Relaxed structures: RaCoTeO6

One point defect at a time was put into RaCoTeO6: O interstitial; Ra interstitial. The perfect cell has 27 atoms. Its lattice was held, and the atoms relaxed.

A neutral O interstitial in RaCoTeO6 (P312), 27-atom cell, spin-polarized, relaxed in r2SCAN (VASP):
{"group": "R32", "cell": {"a": 8.782, "c": 18.062}, "sites": [["Co", "9d", 0, 0.6658, 0], ["O", "3b", 0, 0, 0.5], ["O", "18f", 0.0688, 0.8641, 0.9391], ["O", "18f", 0.0709, 0.8625, 0.2717], ["O", "18f", 0.0872, 0.8744, 0.6115], ["Ra", "9e", 0, 0.3304, 0.5], ["Te", "3a", 0, 0, 0], ["Te", "6c", 0, 0, 0.3317]]}

A neutral O interstitial in RaCoTeO6 (P312), 27-atom cell, spin-polarized, relaxed in PBEsol (VASP):
{"group": "R32", "cell": {"a": 8.795, "c": 17.834}, "sites": [["Co", "9e", 0, 0.6679, 0.5], ["O", "3a", 0, 0, 0], ["O", "18f", 0.0719, 0.8637, 0.4383], ["O", "18f", 0.0755, 0.8639, 0.7712], ["O", "18f", 0.0838, 0.8689, 0.1105], ["Ra", "9d", 0, 0.3256, 0], ["Te", "3b", 0, 0, 0.5], ["Te", "6c", 0, 0, 0.1695]]}

A neutral Ra interstitial in RaCoTeO6 (P312), 27-atom cell, spin-polarized, relaxed in r2SCAN (VASP):
{"group": "R32", "cell": {"a": 8.782, "c": 18.062}, "sites": [["Co", "9d", 0, 0.6679, 0], ["O", "18f", 0.0557, 0.858, 0.9379], ["O", "18f", 0.0707, 0.8583, 0.2628], ["O", "18f", 0.0969, 0.888, 0.6186], ["Ra", "3b", 0, 0, 0.5], ["Ra", "9e", 0, 0.3947, 0.5], ["Te", "3a", 0, 0, 0], ["Te", "6c", 0, 0, 0.3189]]}

A neutral Ra interstitial in RaCoTeO6 (P312), 27-atom cell, spin-polarized, relaxed in PBEsol (VASP):
{"group": "R32", "cell": {"a": 8.795, "c": 17.834}, "sites": [["Co", "9e", 0, 0.6683, 0.5], ["O", "18f", 0.0553, 0.8556, 0.4367], ["O", "18f", 0.0718, 0.8561, 0.7616], ["O", "18f", 0.0961, 0.8852, 0.1179], ["Ra", "3a", 0, 0, 0], ["Ra", "9d", 0, 0.392, 0], ["Te", "3b", 0, 0, 0.5], ["Te", "6c", 0, 0, 0.1821]]}
